Relaxed crystal structures

Ag2O (Fd-3m), relaxed in HSE06:
{"group": "Fd-3m", "origin": 2, "cell": {"a": 9.526}, "sites": [["O", "8a", 0.125, 0.125, 0.125], ["Ag", "16c", 0, 0, 0]]}

Ag4O(SeO4) (I-4), relaxed in HSE06:
{"group": "I-4", "cell": {"a": 8.497, "c": 4.715}, "sites": [["Se", "2a", 0, 0, 0], ["O", "2c", 0, 0.5, 0.25], ["Ag", "8g", 0.3151, 0.0417, 0.4613], ["O", "8g", 0.1169, 0.1104, 0.194]]}

Ag4O(NO3)2 (P-4n2), relaxed in HSE06:
{"group": "P-4n2", "cell": {"a": 9.69, "c": 4.786}, "sites": [["O", "2a", 0, 0, 0], ["Ag", "8i", 0.0402, 0.1585, 0.7081], ["N", "4f", 0.1689, 0.3311, 0.25], ["O", "4f", 0.2585, 0.2415, 0.25], ["O", "8i", 0.0716, 0.3296, 0.4218]]}

Ag6O(SeO4)2 (Fm-3m), relaxed in HSE06:
{"group": "Fm-3m", "cell": {"a": 10.134}, "sites": [["O", "4a", 0, 0, 0], ["Ag", "24e", 0.2267, 0, 0], ["Se", "8c", 0.25, 0.25, 0.25], ["O", "32f", 0.3438, 0.3438, 0.3438]]}

Ag6O(SeO4)2 (Fm-3m), no spin, relaxed in HSE06:
{"group": "Fm-3m", "cell": {"a": 10.134}, "sites": [["Ag", "24e", 0.2266, 0, 0], ["Se", "8c", 0.25, 0.25, 0.25], ["O", "4a", 0, 0, 0], ["O", "32f", 0.3438, 0.3438, 0.3438]]}

Ag6O(SeO3)2 (R-3m), relaxed in HSE06:
{"group": "R-3m", "cell": {"a": 6.924, "c": 17.677}, "sites": [["Ag", "18h", 0.1414, 0.8586, 0.0888], ["Se", "6c", 0, 0, 0.2699], ["O", "3a", 0, 0, 0], ["O", "18h", 0.1275, 0.8725, 0.2283]]}

Ag2SeO4 (Fd-3m), relaxed in r2SCAN:
{"group": "Fd-3m", "origin": 2, "cell": {"a": 9.127}, "sites": [["Se", "8a", 0.125, 0.125, 0.125], ["Ag", "16d", 0.5, 0.5, 0.5], ["O", "32e", 0.23, 0.23, 0.23]]}

Ag2SeO4 (Pnma), relaxed in r2SCAN:
{"group": "Pnma", "cell": {"a": 10.526, "b": 7.022, "c": 5.434}, "sites": [["Ag", "4a", 0, 0, 0], ["Ag", "4c", 0.136, 0.25, 0.5161], ["Se", "4c", 0.32, 0.25, 1.003], ["O", "4c", 0.163, 0.25, 0.9606], ["O", "4c", 0.3536, 0.25, 0.3006], ["O", "8d", 0.381, 0.0595, 0.8678]]}

Ag4(SeO3)Se (P213), relaxed in HSE06:
{"group": "P2_13", "cell": {"a": 8.713}, "sites": [["Se", "4a", 0.1227, 0.1227, 0.1227], ["Se", "4a", 0.8346, 0.8346, 0.8346], ["Ag", "4a", 0.4701, 0.4701, 0.4701], ["Ag", "12b", 0.2692, 0.017, 0.3748], ["O", "12b", 1.0007, 0.8942, 0.7536]]}

Ag2SeO2 (R-3m), relaxed in r2SCAN:
{"group": "R-3m", "cell": {"a": 6.858, "c": 20.47}, "sites": [["Ag", "18h", 0.139, 0.861, 0.0998], ["Se", "3a", 0, 0, 0], ["Se", "6c", 0, 0, 0.2543], ["O", "18h", 0.1291, 0.8709, 0.217]]}

Ag2SeO2 (P213), no spin, relaxed in HSE06:
{"group": "P2_13", "cell": {"a": 8.955}, "sites": [["Se", "4a", 0.1382, 0.1382, 0.1382], ["Se", "4a", 0.8697, 0.8697, 0.8697], ["Ag", "4a", 0.309, 0.309, 0.309], ["Ag", "12b", 0.278, -0.0113, 0.3682], ["O", "12b", -0.0346, 0.9889, 0.7675], ["O", "4a", 0.7645, 0.7645, 0.7645]]}

Ag4(SeO3)Se (P213), no spin, relaxed in HSE06:
{"group": "P2_13", "cell": {"a": 8.713}, "sites": [["Se", "4a", 0.1227, 0.1227, 0.1227], ["Se", "4a", 0.8347, 0.8347, 0.8347], ["Ag", "4a", 0.4701, 0.4701, 0.4701], ["Ag", "12b", 0.2691, 0.017, 0.3748], ["O", "12b", 1.0006, 0.8944, 0.7536]]}

Ag2Se (I4/m), relaxed in r2SCAN:
{"group": "I4/m", "cell": {"a": 10.708, "c": 5.851}, "sites": [["Ag", "16i", 0.0669, 0.6826, 0.2497], ["Se", "8h", 0.2505, 0.6166, 0]]}

Ag2Se (P42/m), no spin, relaxed in HSE06:
{"group": "P4_2/m", "cell": {"a": 7.298, "c": 6.008}, "sites": [["Ag", "8k", 0.2855, 0.0501, 0.2508], ["Se", "4j", 0.3268, -0.2298, 0]]}

Ag2Se (C2/m), no spin, relaxed in HSE06:
{"group": "C2/m", "cell": {"a": 15.239, "b": 6.061, "c": 20.44, "beta": 91.88}, "sites": [["Se", "4i", -0.0465, 0, 0.1363], ["Se", "4i", 0.6836, 0, 0.0416], ["Se", "4i", 0.185, 0, 0.447], ["Se", "4i", 0.287, 0, 0.1755], ["Se", "4i", 0.9196, 0, 0.3556], ["Se", "4i", 0.5539, 0, 0.2687], ["Ag", "8j", 0.0652, 0.2499, 0.0846], ["Ag", "8j", -0.1306, 0.2502, 0.054], ["Ag", "8j", 0.3023, 0.25, 0.4012], ["Ag", "8j", 0.1702, 0.2511, 0.2206], ["Ag", "8j", 0.1129, 0.2472, 0.3596], ["Ag", "8j", 0.3637, 0.2506, 0.2616]]}

Ag2Se (C2/m), relaxed in r2SCAN:
{"group": "C2/m", "cell": {"a": 15.167, "b": 5.897, "c": 14.459, "beta": 106.9}, "sites": [["Se", "4i", 0.1636, 0, 0.4293], ["Se", "4i", 0.1721, 0, 0.0235], ["Se", "4i", 0.8718, 0, 0.2952], ["Se", "4i", 0.4663, 0, 0.1606], ["Ag", "8j", 0.2644, 0.249, 0.357], ["Ag", "8j", 0.0723, 0.2506, 0.0952], ["Ag", "8j", 0.0625, 0.2488, 0.2958], ["Ag", "8j", 0.2767, 0.2513, 0.1558]]}

Ag2Se (C2/m), relaxed in HSE06:
{"group": "C2/m", "cell": {"a": 15.273, "b": 6.031, "c": 22.059, "beta": 99.43}, "sites": [["Se", "4i", 0.0118, 0, 0.2748], ["Se", "4i", -0.1622, 0, 0.019], ["Se", "4i", 0.2526, 0, 0.1882], ["Se", "4i", 0.5954, 0, 0.107], ["Se", "4i", -0.1699, 0, 0.5428], ["Se", "4i", 0.5911, 0, 0.6269], ["Ag", "8j", -0.1179, 0.2502, 0.2315], ["Ag", "8j", -0.0342, 0.2507, 0.063], ["Ag", "8j", 0.0613, 0.2476, 0.1929], ["Ag", "8j", -0.2163, 0.2506, 0.0998], ["Ag", "8j", -0.0397, 0.2489, 0.5873], ["Ag", "8j", 0.1352, 0.2517, 0.5429]]}
